Relaxed crystal structures

TlFeBr3 (Pnma), relaxed in r2SCAN+U+rVV10:
{"group": "Pnma", "cell": {"a": 9.253, "b": 3.98, "c": 14.958}, "sites": [["Tl", "4c", 0.0574, 0.25, 0.1717], ["Fe", "4c", 0.3398, 0.25, 0.9464], ["Br", "4c", 0.2251, 0.25, 0.7929], ["Br", "4c", 0.3256, 0.25, 0.5041], ["Br", "4c", 0.4743, 0.25, 0.1015]]}

FeBr3 (Pnnm), relaxed in r2SCAN+U+rVV10:
{"group": "Pnnm", "cell": {"a": 5.949, "b": 6.288, "c": 11.053}, "sites": [["Fe", "4e", 0, 0, 0.3285], ["Br", "4g", 0.2733, 0.3356, 0], ["Br", "8h", 0.2611, 0.3304, 0.3329]]}

FeBr2 (I-42d), relaxed in r2SCAN+U+rVV10:
{"group": "I-42d", "cell": {"a": 5.571, "c": 11.455}, "sites": [["Fe", "4a", 0, 0, 0], ["Br", "8d", 0.2581, 0.25, 0.125]]}

FeCr2Br6 (Pnnm), relaxed in r2SCAN+U+rVV10:
{"group": "Pnnm", "cell": {"a": 6.199, "b": 6.858, "c": 11.097}, "sites": [["Fe", "2a", 0, 0, 0], ["Cr", "4e", 0, 0, 0.333], ["Br", "4g", 0.2658, 0.3522, 0], ["Br", "8h", 0.2656, 0.3563, 0.3321]]}

TlFeBr3 (Imma), relaxed in r2SCAN+U+rVV10:
{"group": "Imma", "cell": {"a": 7.344, "b": 10.099, "c": 7.501}, "sites": [["Tl", "4e", 0, 0.25, 0.5121], ["Fe", "4a", 0, 0, 0], ["Br", "4e", 0, 0.25, 0.0696], ["Br", "8g", 0.25, 0.963, 0.25]]}
